Relaxed point defects in FeV4Mn15N20 (P-4)

Each is one defect in a periodic cell, named by the atoms that it adds and removes. Nearby atoms may have rearranged, and its site needn't be the most stable one. Unless it was free, the lattice is the bulk crystal's, which may come from another functional.

One N vacancy (Fe2Mn30N39V8, net moment 27.1 μB), relaxed in r2SCAN:
79
Lattice="0 0 8.9065 10.0204 -0.0473 0 -0.0473 10.0714 0" pbc="T T T"
Mn 3.037 0.992 0.046
V 6.016 1.974 0.026
Mn 9.008 2.969 0.001
V 1.973 3.997 0
Mn 0.962 7.047 0.011
V 3.952 8.039 0.014
Mn 6.929 9.018 0.044
Fe 9.97 10.016 0.124
N 3.39 4.529 1.028
N 6.579 5.495 1.024
N 4.606 1.531 1.069
N 7.436 2.417 1.111
N 0.59 3.511 1.111
N 9.38 6.482 1.083
N 2.54 7.584 1.095
N 5.356 8.488 1.064
N 1.52 0.501 1.194
N 8.439 9.526 1.193
Mn 8.056 0.97 2.243
Mn 0.948 1.974 2.231
Mn 3.972 3.044 2.244
Mn 7.003 3.986 2.238
Mn -0.016 5.042 2.232
Mn 2.959 6.037 2.242
Mn 6.001 6.98 2.243
Mn 9.018 8.014 2.228
Mn 1.919 9.025 2.248
Mn 4.954 10.042 2.284
N 9.55 1.348 3.336
N 6.565 0.566 3.433
N 2.393 2.537 3.412
N 5.548 3.422 3.43
N 8.473 4.597 3.388
N 1.501 5.435 3.413
N 4.425 6.598 3.425
N 7.564 7.483 3.428
N 3.407 9.453 3.45
Mn 0.935 7.143 4.326
Mn 9.006 2.962 4.441
V 8.009 6.02 4.446
Mn 3.011 0.998 4.517
V 6.004 1.983 4.478
V 1.976 4.004 4.451
Mn 4.991 5.013 4.452
V 3.951 8.029 4.479
Mn 6.942 9.03 4.522
Fe -0.04 10.044 4.514
N 4.594 1.532 5.522
N 7.421 2.441 5.548
N 0.583 3.536 5.539
N 3.39 4.525 5.487
N 6.595 5.491 5.487
N 9.425 6.487 5.511
N 2.512 7.555 5.52
N 5.359 8.48 5.527
N 1.48 0.486 5.628
N 8.486 9.538 5.624
Mn 9.057 8.028 6.645
Mn 8.061 0.996 6.689
Mn 0.933 1.995 6.678
Mn 3.97 3.043 6.704
Mn 6.999 3.987 6.694
Mn 9.993 4.986 6.682
Mn 2.966 6.03 6.695
Mn 6.008 6.977 6.7
Mn 1.882 9.007 6.657
Mn 4.949 10.042 6.736
N 9.543 1.374 7.797
N 8.464 4.599 7.839
N 1.499 5.41 7.846
N 0.425 8.634 7.787
N 6.572 0.569 7.876
N 2.385 2.532 7.865
N 5.557 3.416 7.887
N 4.423 6.599 7.879
N 7.6 7.493 7.851
N 3.371 9.438 7.867
Mn 4.985 5.008 8.892
V 7.993 6.02 8.892
